Relaxed structures: Pmc21 AlInN2(010) [wurtzite (10-10)] on P4/nmm CaHBr(001)

5 cells of AlInN2(010) on 6 of CaHBr(001), with [201] along [120]; the film is strained by +4.5% and −4.0% in the plane and −0.2% along its normal. The learned potential PET-MAD placed the film on the substrate, for up to three pairs of terminations. DFT then relaxed up to 6 Å on each side of the interface, with the rest of the substrate held and the rest of the film rigid, and the same atoms of each slab alone.

The interface (40 Al, 36 Br, 36 Ca, 36 H, 40 In and 80 N atoms), relaxed in r2SCAN+rVV10:
268
Lattice="3.8405 7.681 0 -7.681 7.681 0 0 0 60.48" pbc="T T F"
Br -1.922 3.845 7.864
Br 1.919 3.845 7.864
Br -5.762 7.685 7.864
Br -1.922 7.685 7.864
Br 1.919 7.685 7.864
Br -1.922 11.526 7.864
Ca -0.001 1.923 9.22
Ca -3.842 5.763 9.22
Ca -0.001 5.763 9.22
Ca -3.842 9.604 9.22
Ca -0.001 9.604 9.22
Ca -3.842 13.444 9.22
H -0.001 0.002 10.508
H -3.841 3.843 10.508
H -0.001 3.843 10.508
H -1.927 5.762 10.507
H 1.914 5.762 10.507
H -3.841 7.683 10.508
H -0.001 7.683 10.508
H -5.767 9.603 10.507
H -1.927 9.603 10.507
H 1.914 9.603 10.507
H -3.841 11.524 10.508
H -1.927 13.443 10.507
Ca -1.926 3.843 11.801
Ca 1.914 3.843 11.801
Ca -5.767 7.683 11.801
Ca -1.926 7.683 11.801
Ca 1.914 7.683 11.801
Ca -1.926 11.524 11.801
Br 0 1.92 13.101
Br -3.841 5.761 13.101
Br 0 5.761 13.101
Br -3.841 9.601 13.101
Br 0 9.601 13.101
Br -3.841 13.442 13.101
Br -1.92 3.841 15.773
Br 1.92 3.841 15.773
Br -5.761 7.681 15.773
Br -1.92 7.681 15.773
Br 1.92 7.681 15.773
Br -1.92 11.521 15.773
Ca 0 1.92 17.084
Ca -3.841 5.761 17.084
Ca 0 5.761 17.084
Ca -3.841 9.601 17.084
Ca 0 9.601 17.084
Ca -3.841 13.442 17.084
H 0 0 18.377
H -1.92 1.92 18.377
H -3.841 3.84 18.377
H 0 3.841 18.377
H -5.761 5.761 18.377
H -1.92 5.761 18.377
H 1.92 5.761 18.377
H -3.841 7.681 18.377
H 0 7.681 18.377
H -5.761 9.601 18.377
H -1.92 9.601 18.377
H -3.841 11.521 18.377
Ca -1.92 3.841 19.67
Ca 1.92 3.841 19.67
Ca -5.761 7.681 19.67
Ca -1.92 7.681 19.67
Ca 1.92 7.681 19.67
Ca -1.92 11.521 19.67
Br 0 1.92 20.981
Br -3.841 5.761 20.981
Br 0 5.761 20.981
Br -3.841 9.601 20.981
Br 0 9.601 20.981
Br -3.841 13.442 20.981
Br -1.92 3.841 23.652
Br 1.92 3.841 23.652
Br -5.761 7.681 23.652
Br -1.92 7.681 23.652
Br 1.92 7.681 23.652
Br -1.92 11.521 23.652
Ca 0 5.76 24.948
Ca 0.011 1.924 24.97
Ca -3.833 5.765 24.956
Ca -3.841 9.602 24.951
Ca -0.011 9.596 24.974
Ca -3.854 13.433 24.96
H -1.916 1.92 26.222
H -3.84 3.849 26.205
H -1.924 13.441 26.217
H -3.841 15.353 26.206
H 0.012 3.854 26.265
H 1.894 5.749 26.256
H -1.901 5.768 26.256
H -3.83 7.688 26.261
H -0.014 7.663 26.264
H -5.732 9.609 26.258
H -1.95 9.592 26.261
H -3.855 11.508 26.269
Ca -1.923 3.835 27.496
Ca -5.766 7.662 27.492
Ca 1.928 7.685 27.496
Ca -1.915 11.543 27.498
Ca 1.914 3.842 27.597
Ca -1.928 7.667 27.581
Br 0.027 1.86 28.803
Br -3.845 5.717 28.828
Br -0.003 9.652 28.766
Br -3.863 13.476 28.81
Br -3.836 9.598 28.95
Br -0.007 5.768 28.966
N -2.963 7.179 31.938
N -5.298 11.815 31.903
N -2.202 13.329 31.936
N -0.698 2.616 31.964
In -1.611 4.466 32.008
In 1.457 5.986 31.981
In -6.969 7.495 32.006
N 0.097 8.713 31.98
In -3.899 9.031 31.954
In -0.829 10.563 32.025
Al 1.041 3.002 32.668
Al -4.326 6.058 32.679
Al -1.262 7.591 32.702
Al 1.811 9.141 32.695
Al -3.577 12.2 32.661
N -3.509 4.393 32.892
N -0.424 5.937 32.904
N 2.647 7.475 32.872
N -5.801 9.015 32.858
N -2.748 10.534 32.869
N -3.885 12.836 34.448
N 0.734 3.617 34.463
N -4.652 6.698 34.457
N -1.586 8.232 34.477
N 1.496 9.763 34.481
Al -3.173 3.738 34.639
Al -0.096 5.272 34.635
Al 2.97 6.813 34.623
Al -5.476 8.357 34.617
Al -2.417 9.887 34.626
N -1.841 4.916 35.423
N 1.235 6.452 35.422
N -7.215 7.988 35.414
N -4.151 9.528 35.42
N -1.08 11.063 35.419
In -0.505 2.254 35.507
In -2.82 6.86 35.507
In 0.254 8.395 35.508
In -5.116 11.475 35.506
In -2.05 13.011 35.498
In -1.657 4.547 37.556
In 1.416 6.083 37.556
In -7.033 7.619 37.556
In -3.961 9.156 37.556
In -0.888 10.692 37.556
N -0.689 2.606 37.656
N -2.994 7.214 37.656
N 0.079 8.751 37.656
N -5.298 11.823 37.656
N -2.226 13.359 37.656
Al 1.047 2.977 38.485
Al -4.33 6.05 38.485
Al -1.258 7.586 38.485
Al 1.815 9.122 38.485
Al -3.562 12.194 38.485
N -3.496 4.391 38.614
N -0.424 5.928 38.614
N 2.649 7.464 38.614
N -5.8 9 38.614
N -2.728 10.536 38.614
N 0.728 3.624 40.207
N -4.649 6.696 40.207
N -1.577 8.232 40.207
N 1.496 9.768 40.207
N -3.881 12.841 40.207
Al -3.178 3.746 40.336
Al -0.106 5.282 40.336
Al 2.966 6.818 40.336
Al -5.483 8.354 40.336
Al -2.41 9.89 40.336
N -1.841 4.91 41.166
N 1.231 6.446 41.166
N -7.218 7.982 41.166
N -4.146 9.518 41.166
N -1.073 11.055 41.166
In -0.505 2.242 41.266
In -2.809 6.851 41.266
In 0.264 8.387 41.266
In -5.113 11.46 41.266
In -2.041 12.996 41.266
In -1.657 4.547 43.306
In 1.416 6.083 43.306
In -7.033 7.619 43.306
In -3.961 9.156 43.306
In -0.888 10.692 43.306
N -0.689 2.606 43.405
N -2.994 7.214 43.405
N 0.079 8.751 43.405
N -5.298 11.823 43.405
N -2.226 13.359 43.405
Al 1.047 2.977 44.235
Al -4.33 6.05 44.235
Al -1.258 7.586 44.235
Al 1.815 9.122 44.235
Al -3.562 12.194 44.235
N -3.496 4.391 44.364
N -0.424 5.928 44.364
N 2.649 7.464 44.364
N -5.8 9 44.364
N -2.728 10.536 44.364
N 0.728 3.624 45.957
N -4.649 6.696 45.957
N -1.577 8.232 45.957
N 1.496 9.768 45.957
N -3.881 12.841 45.957
Al -3.178 3.746 46.086
Al -0.106 5.282 46.086
Al 2.966 6.818 46.086
Al -5.483 8.354 46.086
Al -2.41 9.89 46.086
N -1.841 4.91 46.916
N 1.231 6.446 46.916
N -7.218 7.982 46.916
N -4.146 9.518 46.916
N -1.073 11.055 46.916
In -0.505 2.242 47.016
In -2.809 6.851 47.016
In 0.264 8.387 47.016
In -5.113 11.46 47.016
In -2.041 12.996 47.016
N -0.69 2.614 49.146
In -1.663 4.554 49.052
In 1.41 6.09 49.052
N -2.994 7.222 49.146
In -7.039 7.627 49.052
N 0.078 8.758 49.146
In -3.967 9.163 49.052
In -0.895 10.699 49.052
N -5.299 11.831 49.146
N -2.226 13.367 49.146
Al 1.053 2.969 49.927
Al -4.324 6.042 49.927
Al -1.252 7.578 49.927
Al 1.821 9.114 49.927
Al -3.556 12.187 49.927
N -3.497 4.385 50.098
N -0.425 5.921 50.098
N 2.647 7.457 50.098
N -5.802 8.993 50.098
N -2.729 10.529 50.098
N 0.72 3.626 51.679
N -4.657 6.699 51.679
N -1.584 8.235 51.679
N 1.488 9.771 51.679
N -3.889 12.844 51.679
Al -3.181 3.757 51.88
Al -0.109 5.293 51.88
Al 2.964 6.829 51.88
Al -5.486 8.365 51.88
Al -2.413 9.902 51.88
In -0.451 2.125 52.553
N -1.83 4.894 52.628
N 1.242 6.43 52.628
In -2.755 6.734 52.553
N -7.207 7.966 52.628
In 0.317 8.27 52.553
N -4.134 9.502 52.628
N -1.062 11.038 52.628
In -5.059 11.342 52.553
In -1.987 12.879 52.553

The strained slab of Pmc21 AlInN2(010) [wurtzite (10-10)] alone (40 Al, 40 In and 80 N atoms), relaxed in r2SCAN+rVV10:
160
Lattice="3.8405 7.681 0 -7.681 7.681 0 0 0 34.56" pbc="T T F"
N -0.68 2.59 6.939
N -2.984 7.198 6.939
N 0.088 8.734 6.939
N -5.288 11.807 6.939
N -2.216 13.343 6.939
In -1.603 4.436 6.998
In 1.47 5.972 6.998
In -6.979 7.508 6.998
In -3.907 9.044 6.998
In -0.835 10.58 6.998
Al 1.039 2.992 7.669
Al -4.337 6.064 7.669
Al -1.265 7.6 7.669
Al 1.807 9.136 7.669
Al -3.569 12.209 7.669
N -3.506 4.402 7.88
N -0.434 5.938 7.879
N 2.639 7.475 7.879
N -5.81 9.011 7.88
N -2.738 10.547 7.88
N 0.724 3.622 9.459
N -4.652 6.694 9.459
N -1.58 8.231 9.459
N 1.492 9.767 9.459
N -3.884 12.839 9.459
Al -3.176 3.742 9.626
Al -0.104 5.279 9.626
Al 2.969 6.815 9.626
Al -5.48 8.351 9.626
Al -2.408 9.887 9.626
N -1.844 4.918 10.416
N 1.229 6.455 10.416
N -7.221 7.991 10.416
N -4.148 9.527 10.416
N -1.076 11.063 10.416
In -0.513 2.256 10.499
In -2.817 6.864 10.499
In 0.255 8.4 10.499
In -5.121 11.473 10.499
In -2.049 13.009 10.499
N -0.691 2.608 12.65
In -1.658 4.549 12.55
In 1.415 6.085 12.55
N -2.995 7.216 12.65
In -7.035 7.621 12.55
N 0.077 8.752 12.65
In -3.962 9.158 12.55
In -0.89 10.694 12.55
N -5.299 11.825 12.65
N -2.227 13.361 12.65
Al 1.045 2.979 13.48
Al -4.331 6.052 13.48
Al -1.259 7.588 13.48
Al 1.813 9.124 13.48
Al -3.563 12.196 13.48
N -3.497 4.393 13.608
N -0.425 5.929 13.608
N 2.647 7.466 13.608
N -5.802 9.002 13.608
N -2.729 10.538 13.608
N 0.726 3.625 15.202
N -4.65 6.698 15.202
N -1.578 8.234 15.202
N 1.494 9.77 15.202
N -3.882 12.843 15.202
Al -3.18 3.747 15.33
Al -0.107 5.284 15.33
Al 2.965 6.82 15.33
Al -5.484 8.356 15.33
Al -2.412 9.892 15.33
N -1.843 4.912 16.161
N 1.23 6.448 16.161
N -7.219 7.984 16.161
N -4.147 9.52 16.161
N -1.075 11.056 16.161
In -0.506 2.244 16.26
In -2.81 6.853 16.26
In 0.262 8.389 16.26
In -5.115 11.461 16.26
In -2.042 12.998 16.26
In -1.658 4.549 18.3
In 1.415 6.085 18.3
In -7.035 7.621 18.3
In -3.962 9.158 18.3
In -0.89 10.694 18.3
N -0.691 2.608 18.4
N -2.995 7.216 18.4
N 0.077 8.752 18.4
N -5.299 11.825 18.4
N -2.227 13.361 18.4
Al 1.045 2.979 19.23
Al -4.331 6.052 19.23
Al -1.259 7.588 19.23
Al 1.813 9.124 19.23
Al -3.563 12.196 19.23
N -3.497 4.393 19.358
N -0.425 5.929 19.358
N 2.647 7.466 19.358
N -5.802 9.002 19.358
N -2.729 10.538 19.358
N 0.726 3.625 20.952
N -4.65 6.698 20.952
N -1.578 8.234 20.952
N 1.494 9.77 20.952
N -3.882 12.843 20.952
Al -3.18 3.747 21.08
Al -0.107 5.284 21.08
Al 2.965 6.82 21.08
Al -5.484 8.356 21.08
Al -2.412 9.892 21.08
N -1.843 4.912 21.911
N 1.23 6.448 21.911
N -7.219 7.984 21.911
N -4.147 9.52 21.911
N -1.075 11.056 21.911
In -0.506 2.244 22.01
In -2.81 6.853 22.01
In 0.262 8.389 22.01
In -5.115 11.461 22.01
In -2.042 12.998 22.01
In -1.664 4.556 24.047
In 1.408 6.092 24.047
In -7.041 7.628 24.047
In -3.968 9.165 24.047
In -0.896 10.701 24.047
N -0.692 2.615 24.14
N -2.996 7.224 24.14
N 0.077 8.76 24.14
N -5.3 11.833 24.14
N -2.228 13.369 24.14
Al 1.051 2.971 24.922
Al -4.325 6.044 24.922
Al -1.253 7.58 24.922
Al 1.819 9.116 24.922
Al -3.557 12.189 24.922
N -3.499 4.386 25.093
N -0.426 5.923 25.093
N 2.646 7.459 25.093
N -5.803 8.995 25.093
N -2.731 10.531 25.093
N 0.719 3.628 26.674
N -4.658 6.701 26.674
N -1.586 8.237 26.674
N 1.487 9.773 26.674
N -3.89 12.845 26.674
Al -3.183 3.759 26.874
Al -0.11 5.295 26.874
Al 2.962 6.831 26.874
Al -5.487 8.367 26.874
Al -2.415 9.903 26.874
In -0.452 2.127 27.547
In -2.756 6.736 27.547
In 0.316 8.272 27.547
In -5.061 11.344 27.547
In -1.988 12.88 27.547
N -1.831 4.895 27.622
N 1.241 6.432 27.622
N -7.208 7.968 27.622
N -4.136 9.504 27.622
N -1.063 11.04 27.622
